Relaxed structures: P-3m1 CaMg2Sb2(10-11) on P-62m CaAgAs(10-10)

3 cells of CaMg2Sb2(10-11) on 4 of CaAgAs(10-10), with [01-1-1] along [1-216]; the film is strained by +2.9% and −0.2% in the plane and −0.6% along its normal. The learned potential PET-MAD placed the film on the substrate, for up to three pairs of terminations. DFT then relaxed up to 6 Å on each side of the interface, with the rest of the substrate held and the rest of the film rigid, and the same atoms of each slab alone.

The interface (48 Ag, 48 As, 69 Ca, 42 Mg and 42 Sb atoms), relaxed in r2SCAN+rVV10:
249
Lattice="8.5283 7.1804 0 -8.5283 7.1804 0 0 0 60.48" pbc="T T F"
As 0.001 0.005 6.515
As -4.264 7.186 6.515
As 0.001 7.186 6.515
As 4.265 7.186 6.515
Ca -0.001 2.899 6.603
Ca -4.265 10.079 6.603
Ca -0.001 10.079 6.603
Ca 4.263 10.079 6.603
Ag -6.397 5.588 6.771
Ag -2.133 5.588 6.771
Ag 2.132 5.588 6.771
Ag 6.396 5.588 6.771
Ag -6.401 8.082 8.064
Ag -2.137 8.082 8.064
Ag 2.127 8.082 8.064
Ag 6.391 8.082 8.064
As -2.132 3.571 8.517
As 2.132 3.571 8.517
As -2.132 10.751 8.517
As 2.132 10.751 8.517
Ca -4.265 5.732 9.116
Ca -0.001 5.732 9.116
Ca 4.263 5.732 9.116
Ca -0.001 12.913 9.116
Ca -0.001 2.072 10.159
Ca -4.265 9.253 10.159
Ca -0.001 9.253 10.159
Ca 4.263 9.253 10.159
As -6.397 7.178 10.681
As -2.133 7.178 10.681
As 2.131 7.178 10.681
As 6.395 7.178 10.681
Ag -2.132 4.486 11.169
Ag 2.132 4.486 11.169
Ag -2.132 11.666 11.169
Ag 2.132 11.666 11.169
Ag -2.132 1.798 12.72
Ag 2.132 1.798 12.72
As -4.264 3.59 12.72
As 0 3.59 12.72
As 4.264 3.59 12.72
Ca -4.264 6.562 12.72
Ca 0 6.562 12.72
Ca 4.264 6.562 12.72
Ag -2.132 8.979 12.72
Ag 2.132 8.979 12.72
As 0 10.771 12.72
Ca 0 13.742 12.72
Ag -2.132 4.486 14.272
Ag 2.132 4.486 14.272
Ag -2.132 11.666 14.272
Ag 2.132 11.666 14.272
As -6.396 7.18 14.793
As -2.132 7.18 14.793
As 2.132 7.18 14.793
As 6.396 7.18 14.793
Ca 0 2.104 15.294
Ca -4.264 9.285 15.294
Ca 0 9.285 15.294
Ca 4.264 9.285 15.294
Ca -4.264 5.695 16.365
Ca 0 5.695 16.365
Ca 4.264 5.695 16.365
Ca 0 12.875 16.365
As -2.132 3.59 16.866
As 2.132 3.59 16.866
As -2.132 10.771 16.866
As 2.132 10.771 16.866
Ag -6.396 8.076 17.387
Ag -2.132 8.076 17.387
Ag 2.132 8.076 17.387
Ag 6.396 8.076 17.387
As 0 0 18.939
Ca 0 2.971 18.939
Ag -6.396 5.388 18.939
Ag -2.132 5.388 18.939
Ag 2.132 5.388 18.939
Ag 6.396 5.388 18.939
As -4.264 7.18 18.939
As 0 7.18 18.939
As 4.264 7.18 18.939
Ca -4.264 10.152 18.939
Ca 0 10.152 18.939
Ca 4.264 10.152 18.939
Ag -6.396 8.076 20.491
Ag -2.132 8.076 20.491
Ag 2.132 8.076 20.491
Ag 6.396 8.076 20.491
As -2.132 3.59 21.012
As 2.132 3.59 21.012
As -2.132 10.771 21.012
As 2.132 10.771 21.012
Ca -4.264 5.695 21.512
Ca 0 5.695 21.512
Ca 4.264 5.695 21.512
Ca 0 12.875 21.512
Ca 0 2.104 22.584
Ca -4.264 9.285 22.584
Ca 0 9.285 22.584
Ca 4.264 9.285 22.584
As -6.396 7.18 23.084
As -2.132 7.18 23.084
As 2.132 7.18 23.084
As 6.396 7.18 23.084
Ag -2.132 4.486 23.605
Ag 2.132 4.486 23.605
Ag -2.132 11.666 23.605
Ag 2.132 11.666 23.605
As 0.024 3.571 25.125
Ca 0.012 6.551 25.105
Ag -2.132 8.99 25.106
Ag 2.132 8.963 25.129
As -4.259 10.773 25.084
As 0.034 10.804 25.103
As 4.222 10.764 25.097
Ag -2.115 1.793 25.171
Ca -4.322 6.55 25.187
Ca 4.293 6.567 25.166
Ag -6.402 8.957 25.17
Ca 0.027 13.764 25.226
Ag -2.187 4.543 26.518
Ag 2.196 4.535 26.599
Ag -2.096 11.727 26.593
Ag 2.132 11.687 26.753
As -2.178 7.159 27.105
As 2.165 7.17 27.178
As 6.439 7.196 27.33
As -6.388 7.181 27.493
Ca 0.021 9.31 27.632
Ca 4.226 9.335 27.679
Ca -4.286 9.357 27.666
Ca 0.081 2.196 27.782
Ca -0.003 5.667 28.589
Ca 4.378 5.69 28.945
As -2.177 3.708 28.966
As -2.162 10.716 29.025
Ca 0.006 12.676 29.018
As 2.166 3.853 29.136
Ca -4.383 5.543 29.137
As 2.111 10.632 29.256
Ag -2.035 7.94 29.537
Ag 2.04 7.967 29.73
Ag 6.408 8.399 29.742
Ag -6.174 8.585 29.975
Mg -1.633 4.57 31.294
Mg -1.702 9.801 31.361
Sb -0.19 7.147 31.59
Sb -0.17 2.105 31.878
Ca 2.016 4.498 31.941
Mg 6.896 6.971 31.941
Sb 4.136 7.132 32.101
Ca 2.101 9.86 32.1
Sb -0.224 11.925 32.25
Sb -4.341 9.337 32.42
Sb -4.146 4.795 32.548
Ca -6.471 6.933 32.533
Mg -2.773 7.138 33.206
Mg 5.609 9.492 33.198
Mg 5.459 4.642 33.29
Mg 0.239 7.099 34.56
Mg 0.207 2.254 34.706
Mg 0.223 11.867 34.949
Sb 1.624 4.687 35.33
Sb 1.659 9.457 35.4
Sb -6.886 7.085 35.536
Ca -4.58 4.705 35.731
Ca 3.854 7.091 35.698
Ca -4.641 9.436 35.716
Sb -2.38 2.269 36.012
Sb -2.304 7.093 36.01
Sb -2.439 11.867 36.073
Mg -0.949 4.683 36.765
Mg 7.579 7.077 36.765
Mg -0.949 9.47 36.765
Mg 2.084 4.682 38.223
Mg -6.444 7.076 38.223
Mg 2.084 9.469 38.223
Sb -5.011 4.687 38.944
Sb 3.518 7.08 38.944
Sb -5.011 9.474 38.944
Ca -2.748 7.074 39.257
Ca 5.78 9.467 39.257
Ca -2.748 11.861 39.257
Sb -0.486 4.677 39.574
Sb 8.043 7.071 39.574
Sb -0.486 9.464 39.574
Mg 0.946 2.29 40.298
Mg 0.946 7.077 40.298
Mg 0.946 11.864 40.298
Mg -4.549 4.682 41.755
Mg 3.979 7.076 41.755
Mg -4.549 9.469 41.755
Sb 5.412 4.687 42.476
Sb -3.116 7.08 42.476
Sb 5.412 9.474 42.476
Ca -0.853 4.68 42.79
Ca 7.675 7.074 42.79
Ca -0.853 9.467 42.79
Sb 1.409 2.284 43.107
Sb 1.409 7.071 43.107
Sb 1.409 11.858 43.107
Mg 2.84 4.683 43.83
Mg -5.688 7.077 43.83
Mg 2.84 9.47 43.83
Mg -2.655 2.289 45.288
Mg -2.654 7.076 45.288
Mg -2.654 11.863 45.288
Sb -1.221 4.687 46.009
Sb 7.307 7.08 46.009
Sb -1.221 9.474 46.009
Ca 1.042 2.287 46.322
Ca 1.042 7.074 46.322
Ca 1.042 11.861 46.322
Sb 3.304 4.677 46.639
Sb -5.224 7.071 46.639
Sb 3.304 9.464 46.639
Mg -3.793 4.683 47.363
Mg 4.735 7.077 47.363
Mg -3.793 9.47 47.363
Mg -0.76 4.682 48.821
Mg 7.769 7.076 48.821
Mg -0.76 9.469 48.821
Sb 0.673 2.293 49.541
Sb 0.673 7.08 49.541
Sb 0.673 11.867 49.541
Ca 2.908 4.681 49.888
Ca -5.62 7.075 49.888
Ca 2.908 9.468 49.888
Sb -3.33 4.684 50.158
Sb 5.199 7.077 50.158
Sb -3.33 9.471 50.158
Mg -1.879 2.291 50.907
Mg -1.879 7.077 50.907
Mg -1.879 11.864 50.907
Mg 1.18 2.292 52.33
Mg 1.18 7.079 52.33
Mg 1.18 11.866 52.33
Sb 2.551 4.684 53.167
Sb -5.977 7.077 53.167
Sb 2.551 9.47 53.167
Ca -3.769 4.681 53.269
Ca 4.759 7.075 53.269
Ca -3.769 9.468 53.269
Sb -1.502 2.293 53.745
Sb -1.502 7.08 53.745
Sb -1.502 11.867 53.745
Mg -0.081 4.688 54.048
Mg -0.081 9.475 54.048
Mg -0.081 14.262 54.048

The strained slab of P-3m1 CaMg2Sb2(10-11) alone (21 Ca, 42 Mg and 42 Sb atoms), relaxed in r2SCAN+rVV10:
105
Lattice="8.5283 7.1804 0 -8.5283 7.1804 0 0 0 35.84" pbc="T T F"
Mg -1.607 4.696 6.661
Mg 6.921 7.089 6.661
Mg -1.607 9.482 6.661
Sb -0.177 2.302 6.954
Sb -0.177 7.089 6.954
Sb -0.177 11.876 6.954
Ca 2.088 4.696 7.448
Ca -6.44 7.089 7.448
Ca 2.088 9.482 7.448
Sb -4.243 4.696 7.543
Sb 4.285 7.09 7.543
Sb -4.243 9.483 7.543
Mg -2.861 7.09 8.386
Mg 5.668 9.483 8.386
Mg -2.861 11.877 8.386
Mg 0.204 2.306 9.797
Mg 0.204 7.093 9.797
Mg 0.204 11.88 9.797
Sb 1.643 4.699 10.546
Sb -6.885 7.093 10.546
Sb 1.643 9.486 10.546
Ca -4.595 4.699 10.825
Ca 3.933 7.092 10.825
Ca -4.595 9.485 10.825
Sb -2.348 2.307 11.178
Sb -2.348 7.093 11.178
Sb -2.348 11.88 11.179
Mg -0.931 4.701 11.883
Mg 7.597 7.095 11.883
Mg -0.931 9.488 11.883
Mg 2.102 4.7 13.341
Mg -6.426 7.094 13.341
Mg 2.102 9.487 13.341
Sb -4.993 4.705 14.061
Sb 3.535 7.098 14.061
Sb -4.993 9.492 14.061
Ca -2.73 2.305 14.375
Ca -2.73 7.092 14.375
Ca -2.73 11.879 14.375
Sb -0.468 4.695 14.692
Sb 8.06 7.089 14.692
Sb -0.468 9.482 14.692
Mg 0.963 2.308 15.415
Mg 0.963 7.095 15.415
Mg 0.963 11.881 15.415
Mg -4.532 4.7 16.873
Mg 3.997 7.094 16.873
Mg -4.531 9.487 16.873
Sb 5.43 4.705 17.594
Sb -3.098 7.098 17.594
Sb 5.43 9.492 17.594
Ca -0.835 4.698 17.907
Ca 7.693 7.092 17.907
Ca -0.835 9.485 17.907
Sb 1.427 2.302 18.224
Sb 1.427 7.089 18.224
Sb 1.427 11.876 18.224
Mg 2.858 4.701 18.948
Mg -5.67 7.095 18.948
Mg 2.858 9.488 18.948
Mg -2.637 2.307 20.406
Mg -2.637 7.094 20.406
Mg -2.637 11.881 20.406
Sb -1.204 4.705 21.126
Sb 7.325 7.098 21.126
Sb -1.204 9.492 21.126
Ca 1.059 2.305 21.44
Ca 1.059 7.092 21.44
Ca 1.059 11.879 21.44
Sb 3.322 4.695 21.757
Sb -5.207 7.089 21.757
Sb 3.322 9.482 21.757
Mg -3.776 4.701 22.48
Mg 4.753 7.095 22.48
Mg -3.776 9.488 22.48
Mg -0.742 4.7 23.938
Mg 7.786 7.094 23.938
Mg -0.742 9.487 23.938
Sb 0.691 2.311 24.659
Sb 0.691 7.098 24.659
Sb 0.691 11.885 24.659
Ca 2.926 4.699 25.005
Ca -5.603 7.093 25.005
Ca 2.926 9.486 25.005
Sb -3.312 4.702 25.276
Sb 5.216 7.095 25.276
Sb -3.312 9.489 25.276
Mg -1.861 2.308 26.025
Mg -1.861 7.095 26.025
Mg -1.861 11.882 26.025
Mg 1.198 2.31 27.448
Mg 1.198 7.097 27.448
Mg 1.198 11.883 27.448
Sb 2.569 4.701 28.285
Sb -5.959 7.095 28.285
Sb 2.569 9.488 28.285
Ca -3.751 4.699 28.387
Ca 4.777 7.093 28.387
Ca -3.751 9.486 28.387
Sb -1.484 2.311 28.862
Sb -1.484 7.098 28.862
Sb -1.484 11.885 28.862
Mg -0.063 4.706 29.166
Mg -0.063 9.493 29.166
Mg -0.063 14.28 29.166

The interface (48 Ag, 48 As, 69 Ca, 42 Mg and 42 Sb atoms), relaxed in r2SCAN+rVV10:
249
Lattice="8.5283 7.1804 0 -8.5283 7.1804 0 0 0 61.44" pbc="T T F"
Ag -6.4 8.409 6.918
Ag -2.136 8.409 6.918
Ag 2.128 8.409 6.918
Ag 6.393 8.409 6.918
As -2.13 3.754 7.147
As 2.134 3.754 7.147
As -2.13 10.934 7.147
As 2.134 10.934 7.147
Ca -4.262 5.638 7.514
Ca 0.002 5.638 7.514
Ca 4.266 5.638 7.514
Ca 0.002 12.818 7.514
Ca -0.003 2.271 8.744
Ca -4.267 9.451 8.744
Ca -0.003 9.451 8.744
Ca 4.261 9.451 8.744
As -6.397 7.157 9.189
As -2.133 7.157 9.189
As 2.131 7.157 9.189
As 6.395 7.157 9.189
Ag -2.136 4.495 9.742
Ag 2.128 4.495 9.742
Ag -2.136 11.676 9.742
Ag 2.128 11.676 9.742
Ca -4.265 6.577 11.248
Ca -0.001 6.577 11.248
Ca 4.263 6.577 11.248
Ca -0.001 13.757 11.248
Ag -2.131 1.818 11.268
Ag 2.133 1.818 11.268
As -4.265 3.614 11.323
As -0.001 3.614 11.323
As 4.264 3.613 11.323
Ag -2.131 8.998 11.268
Ag 2.133 8.998 11.268
As 0 10.794 11.323
Ag -2.132 4.486 12.798
Ag 2.132 4.486 12.798
Ag -2.132 11.666 12.798
Ag 2.132 11.666 12.798
As -6.396 7.18 13.319
As -2.132 7.18 13.319
As 2.132 7.18 13.319
As 6.396 7.18 13.319
Ca 0 2.104 13.819
Ca -4.264 9.285 13.819
Ca 0 9.285 13.819
Ca 4.264 9.285 13.819
Ca -4.264 5.695 14.891
Ca 0 5.695 14.891
Ca 4.264 5.695 14.891
Ca 0 12.875 14.891
As -2.132 3.59 15.391
As 2.132 3.59 15.391
As -2.132 10.771 15.391
As 2.132 10.771 15.391
Ag -6.396 8.076 15.912
Ag -2.132 8.076 15.912
Ag 2.132 8.076 15.912
Ag 6.396 8.076 15.912
As 0 0 17.464
Ca 0 2.971 17.464
Ag -6.396 5.388 17.464
Ag -2.132 5.388 17.464
Ag 2.132 5.388 17.464
Ag 6.396 5.388 17.464
As -4.264 7.18 17.464
As 0 7.18 17.464
As 4.264 7.18 17.464
Ca -4.264 10.152 17.464
Ca 0 10.152 17.464
Ca 4.264 10.152 17.464
Ag -6.396 8.076 19.016
Ag -2.132 8.076 19.016
Ag 2.132 8.076 19.016
Ag 6.396 8.076 19.016
As -2.132 3.59 19.537
As 2.132 3.59 19.537
As -2.132 10.771 19.537
As 2.132 10.771 19.537
Ca -4.264 5.695 20.037
Ca 0 5.695 20.037
Ca 4.264 5.695 20.037
Ca 0 12.875 20.037
Ca 0 2.104 21.109
Ca -4.264 9.285 21.109
Ca 0 9.285 21.109
Ca 4.264 9.285 21.109
As -6.396 7.18 21.61
As -2.132 7.18 21.61
As 2.132 7.18 21.61
As 6.396 7.18 21.61
Ag -2.132 4.486 22.131
Ag 2.132 4.486 22.131
Ag -2.132 11.666 22.131
Ag 2.132 11.666 22.131
Ag -2.132 1.798 23.683
Ag 2.132 1.798 23.683
As -4.264 3.59 23.683
As 0 3.59 23.683
As 4.264 3.59 23.683
Ca -4.264 6.562 23.683
Ca 0 6.562 23.683
Ca 4.264 6.562 23.683
Ag -2.132 8.979 23.683
Ag 2.132 8.979 23.683
As 0 10.771 23.683
Ca 0 13.742 23.683
Ag -2.132 4.486 25.234
Ag 2.132 4.486 25.234
Ag -2.132 11.666 25.234
Ag 2.132 11.666 25.234
As -6.411 7.187 25.721
As -2.122 7.19 25.7
As 2.128 7.186 25.71
As 6.401 7.173 25.723
Ca -0.02 9.297 26.236
Ca 0.005 2.091 26.276
Ca 4.248 9.238 26.28
Ca -4.256 9.265 26.309
Ca -4.316 5.667 27.194
Ca 0.033 5.672 27.224
Ca 4.309 5.691 27.325
Ca -0.021 12.935 27.394
As -2.161 3.583 27.778
As 2.205 3.606 27.881
As 2.015 10.804 27.933
As -2.11 10.758 27.993
Ag -2.116 8.028 28.268
Ag -6.478 8.117 28.312
Ag 2.09 8.07 28.269
Ag 6.423 8.099 28.314
As -4.303 7.201 29.558
As 4.237 7.39 29.641
Ag -2.152 5.478 29.65
As -0.018 0.32 29.835
Ca 0.03 3.228 29.828
As 0.052 6.918 29.812
Ca 4.157 10.342 29.755
Ag 2.317 5.504 29.872
Ag 6.519 5.544 29.859
Ca -0.025 9.76 29.899
Ag -6.606 5.608 29.985
Ca -4.218 10.08 30.087
Mg -3.666 6.322 31.848
Mg 4.848 8.29 31.972
Sb -2.266 3.698 32.266
Sb -2.25 8.787 32.512
Sb 6.173 5.944 32.639
Ca -0.047 6.341 32.611
Ca -0.026 1.015 32.701
Sb 2.202 3.749 32.729
Sb -6.252 6.01 32.995
Sb 2.151 8.728 32.964
Ca 0.005 11.077 33.129
Mg 3.365 6.254 33.677
Mg -5.052 8.448 33.654
Mg -3.548 10.927 33.824
Mg 3.713 10.908 33.792
Mg -1.804 3.782 35.138
Mg -1.766 8.528 35.266
Mg 6.733 6.214 35.371
Sb -0.384 6.153 35.936
Sb -0.379 1.407 35.955
Sb -0.411 10.966 36.088
Ca 1.825 3.778 36.184
Ca 1.878 8.596 36.234
Ca -6.634 6.152 36.26
Sb 4.087 6.149 36.524
Sb -4.409 8.606 36.49
Sb -4.353 3.781 36.59
Mg -2.976 6.178 37.311
Mg 5.552 8.572 37.311
Mg -2.976 10.965 37.311
Mg 0.057 1.391 38.769
Mg 0.057 6.178 38.769
Mg 0.057 10.964 38.769
Sb 1.49 3.789 39.489
Sb -7.038 6.182 39.489
Sb 1.49 8.575 39.489
Ca 3.753 6.176 39.803
Ca -4.775 8.569 39.803
Ca 3.753 10.963 39.803
Sb -2.513 6.173 40.12
Sb 6.016 8.566 40.12
Sb -2.513 10.959 40.12
Mg -1.082 3.785 40.843
Mg -1.082 8.572 40.843
Mg -1.082 13.359 40.843
Mg 1.952 3.784 42.301
Mg -6.577 6.178 42.301
Mg 1.952 8.571 42.301
Sb 3.385 6.182 43.022
Sb -5.143 8.575 43.022
Sb 3.385 10.969 43.022
Ca -2.88 6.176 43.335
Ca 5.648 8.569 43.335
Ca -2.88 10.963 43.335
Sb -0.618 3.779 43.652
Sb -0.618 8.566 43.652
Sb -0.618 13.353 43.652
Mg 0.813 1.391 44.376
Mg 0.813 6.178 44.376
Mg 0.813 10.965 44.376
Mg 3.846 6.178 45.834
Mg -4.682 8.571 45.834
Mg 3.846 10.964 45.834
Sb -3.249 6.182 46.554
Sb 5.28 8.575 46.554
Sb -3.249 10.969 46.554
Ca -0.986 3.782 46.868
Ca -0.986 8.569 46.868
Ca -0.986 13.356 46.868
Sb 1.277 1.386 47.185
Sb 1.277 6.172 47.185
Sb 1.277 10.959 47.185
Mg 2.708 3.785 47.908
Mg -5.821 6.178 47.908
Mg 2.708 8.572 47.908
Mg -2.787 6.178 49.366
Mg 5.741 8.571 49.366
Mg -2.787 10.964 49.366
Sb -1.354 3.789 50.087
Sb 7.174 6.182 50.087
Sb -1.354 8.575 50.087
Ca 0.881 1.389 50.433
Ca 0.881 6.176 50.433
Ca 0.881 10.963 50.433
Sb 3.171 3.786 50.704
Sb -5.357 6.179 50.704
Sb 3.171 8.572 50.704
Mg -3.906 3.786 51.453
Mg 4.622 6.179 51.453
Mg -3.906 8.573 51.453
Mg -0.847 3.787 52.876
Mg -0.848 8.574 52.876
Mg -0.848 13.361 52.876
Sb 0.524 1.392 53.713
Sb 0.524 6.179 53.713
Sb 0.524 10.966 53.713
Ca 2.732 3.783 53.815
Ca -5.796 6.177 53.815
Ca 2.732 8.57 53.815
Sb -3.529 3.789 54.29
Sb 4.999 6.182 54.29
Sb -3.529 8.575 54.29
Mg -2.108 6.183 54.594
Mg 6.42 8.577 54.594
Mg -2.108 10.97 54.594

The interface (48 Ag, 48 As, 69 Ca, 42 Mg and 42 Sb atoms), relaxed in r2SCAN+rVV10:
249
Lattice="8.5283 7.1804 0 -8.5283 7.1804 0 0 0 61.44" pbc="T T F"
Ca -0.002 1.94 6.566
Ca -4.266 9.12 6.566
Ca -0.002 9.12 6.566
Ca 4.262 9.12 6.566
As -6.398 7.3 6.955
As -2.134 7.3 6.955
As 2.13 7.3 6.955
As 6.394 7.3 6.955
Ag -2.136 4.766 7.694
Ag 2.129 4.766 7.694
Ag -2.136 11.946 7.694
Ag 2.129 11.946 7.694
As -4.266 3.612 8.984
As -0.002 3.612 8.984
As 4.262 3.612 8.984
Ca -4.266 6.623 8.989
Ca -0.002 6.623 8.989
Ca 4.262 6.623 8.989
As -0.002 10.793 8.984
Ca -0.002 13.804 8.989
Ag -2.133 1.835 9.062
Ag 2.131 1.835 9.062
Ag -2.133 9.016 9.062
Ag 2.131 9.016 9.062
Ag -2.132 4.492 10.604
Ag 2.132 4.492 10.604
Ag -2.132 11.672 10.604
Ag 2.132 11.672 10.604
As -6.398 7.19 11.124
As -2.133 7.19 11.124
As 2.131 7.19 11.124
As 6.395 7.19 11.124
Ca 0 2.104 11.592
Ca -4.264 9.285 11.592
Ca 0 9.285 11.592
Ca 4.264 9.285 11.592
Ca -4.264 5.695 12.664
Ca 0 5.695 12.664
Ca 4.264 5.695 12.664
Ca 0 12.875 12.664
As -2.132 3.59 13.164
As 2.132 3.59 13.164
As -2.132 10.771 13.164
As 2.132 10.771 13.164
Ag -6.396 8.076 13.685
Ag -2.132 8.076 13.685
Ag 2.132 8.076 13.685
Ag 6.396 8.076 13.685
As 0 0 15.237
Ca 0 2.971 15.237
Ag -6.396 5.388 15.237
Ag -2.132 5.388 15.237
Ag 2.132 5.388 15.237
Ag 6.396 5.388 15.237
As -4.264 7.18 15.237
As 0 7.18 15.237
As 4.264 7.18 15.237
Ca -4.264 10.152 15.237
Ca 0 10.152 15.237
Ca 4.264 10.152 15.237
Ag -6.396 8.076 16.789
Ag -2.132 8.076 16.789
Ag 2.132 8.076 16.789
Ag 6.396 8.076 16.789
As -2.132 3.59 17.31
As 2.132 3.59 17.31
As -2.132 10.771 17.31
As 2.132 10.771 17.31
Ca -4.264 5.695 17.81
Ca 0 5.695 17.81
Ca 4.264 5.695 17.81
Ca 0 12.875 17.81
Ca 0 2.104 18.882
Ca -4.264 9.285 18.882
Ca 0 9.285 18.882
Ca 4.264 9.285 18.882
As -6.396 7.18 19.383
As -2.132 7.18 19.383
As 2.132 7.18 19.383
As 6.396 7.18 19.383
Ag -2.132 4.486 19.904
Ag 2.132 4.486 19.904
Ag -2.132 11.666 19.904
Ag 2.132 11.666 19.904
Ag -2.132 1.798 21.455
Ag 2.132 1.798 21.455
As -4.264 3.59 21.455
As 0 3.59 21.455
As 4.264 3.59 21.455
Ca -4.264 6.562 21.455
Ca 0 6.562 21.455
Ca 4.264 6.562 21.455
Ag -2.132 8.979 21.455
Ag 2.132 8.979 21.455
As 0 10.771 21.455
Ca 0 13.742 21.455
Ag -2.132 4.486 23.007
Ag 2.132 4.486 23.007
Ag -2.132 11.666 23.007
Ag 2.132 11.666 23.007
As -6.396 7.18 23.528
As -2.132 7.18 23.528
As 2.132 7.18 23.528
As 6.396 7.18 23.528
Ca 0 2.104 24.029
Ca -4.264 9.285 24.029
Ca 0 9.285 24.029
Ca 4.264 9.285 24.029
Ca -4.25 5.695 25.111
Ca 0.005 5.69 25.12
Ca 4.243 5.689 25.116
Ca 0 12.846 25.061
As -2.141 3.576 25.56
As 2.143 3.576 25.577
As -2.135 10.777 25.591
As 2.129 10.784 25.585
Ag 6.346 8.054 26.047
Ag -6.336 8.049 26.052
Ag -2.102 8.09 26.12
Ag 2.102 8.088 26.105
As 0.01 0.026 27.504
Ca 0.015 2.915 27.641
Ag -2.11 5.39 27.567
Ag 6.333 5.471 27.616
Ag 2.113 5.333 27.657
Ag -6.319 5.439 27.666
Ca -4.225 10.159 27.737
Ca 0.007 10.245 27.739
Ca 4.195 10.169 27.705
As -4.151 7.172 27.763
As 0.009 7.21 27.771
As 4.132 7.169 27.752
Ag 6.352 8.168 28.932
Ag -6.348 8.189 28.951
Ag 2.083 8.414 29.141
Ag -2.056 8.328 29.237
As -2.156 3.538 29.542
As 2.123 3.496 29.726
As -2.123 11.006 29.704
As 2.117 10.989 29.816
Ca 0.047 12.968 29.958
Ca -0.009 5.355 30.063
Ca -4.166 5.513 30.295
Ca 4.134 5.505 30.25
Mg -1.92 2.568 31.931
Mg -1.9 11.807 32.264
Mg -1.842 7.323 32.405
Ca 1.879 2.596 32.629
Sb 8.052 7.234 32.639
Sb -0.404 9.561 32.947
Sb -0.436 4.939 33.012
Sb -4.529 7.197 33.141
Ca 1.845 11.775 33.071
Sb 4.125 9.609 33.346
Sb 4.048 4.914 33.408
Ca 1.847 7.344 33.387
Mg 5.529 7.279 34.123
Mg -3.1 4.824 34.199
Mg -3.128 9.604 34.185
Mg 0.023 0.08 35.5
Mg 0.044 4.86 35.748
Mg -0.001 9.631 35.715
Sb 1.462 2.449 36.257
Sb 1.444 12.045 36.297
Sb 1.463 7.258 36.415
Ca 3.721 4.864 36.636
Ca -4.856 7.241 36.614
Ca 3.748 9.637 36.611
Sb 6.003 7.245 36.935
Sb -2.575 4.872 36.986
Sb -2.6 9.629 36.973
Mg -1.136 2.462 37.673
Mg -1.136 7.249 37.673
Mg -1.136 12.036 37.673
Mg 1.898 2.462 39.131
Mg 1.898 7.248 39.131
Mg 1.898 12.035 39.131
Sb 3.331 4.859 39.852
Sb -5.197 7.253 39.852
Sb 3.331 9.646 39.852
Ca -2.934 4.853 40.165
Ca 5.594 7.247 40.165
Ca -2.934 9.64 40.165
Sb -0.672 2.457 40.482
Sb -0.672 7.243 40.482
Sb -0.672 12.03 40.482
Mg 0.759 4.856 41.206
Mg -7.769 7.249 41.206
Mg 0.759 9.643 41.206
Mg 3.793 4.855 42.663
Mg -4.736 7.248 42.663
Mg 3.793 9.642 42.663
Sb -3.302 4.859 43.384
Sb 5.226 7.253 43.384
Sb -3.302 9.646 43.384
Ca -1.04 2.459 43.698
Ca -1.04 7.247 43.698
Ca -1.04 12.033 43.698
Sb 1.223 4.85 44.015
Sb -7.306 7.243 44.015
Sb 1.223 9.637 44.015
Mg 2.654 2.462 44.738
Mg 2.654 7.249 44.738
Mg 2.654 12.036 44.738
Mg -2.841 4.855 46.196
Mg 5.687 7.248 46.196
Mg -2.841 9.642 46.196
Sb -1.408 2.466 46.917
Sb -1.408 7.253 46.917
Sb -1.408 12.04 46.917
Ca 0.855 4.853 47.23
Ca -7.673 7.247 47.23
Ca 0.855 9.64 47.23
Sb -5.411 4.85 47.547
Sb 3.117 7.243 47.547
Sb -5.411 9.637 47.547
Mg 4.548 4.856 48.271
Mg -3.98 7.249 48.271
Mg 4.549 9.643 48.271
Mg -0.946 2.462 49.728
Mg -0.946 7.248 49.728
Mg -0.946 12.035 49.728
Sb 0.487 4.859 50.449
Sb -8.041 7.253 50.449
Sb 0.487 9.646 50.449
Ca 2.721 2.46 50.796
Ca 2.721 7.247 50.796
Ca 2.721 12.034 50.796
Sb 5.012 4.856 51.066
Sb -3.516 7.25 51.066
Sb 5.012 9.643 51.066
Mg -2.065 4.857 51.815
Mg 6.463 7.25 51.815
Mg -2.065 9.643 51.815
Mg 0.993 4.858 53.238
Mg -7.535 7.251 53.238
Mg 0.993 9.645 53.238
Sb 2.365 2.463 54.075
Sb 2.365 7.25 54.075
Sb 2.365 12.036 54.075
Ca 4.573 4.854 54.177
Ca -3.956 7.247 54.177
Ca 4.573 9.641 54.177
Sb -1.688 4.859 54.653
Sb 6.84 7.253 54.653
Sb -1.688 9.646 54.653
Mg -0.267 2.467 54.956
Mg -0.267 7.254 54.956
Mg -0.267 12.041 54.956
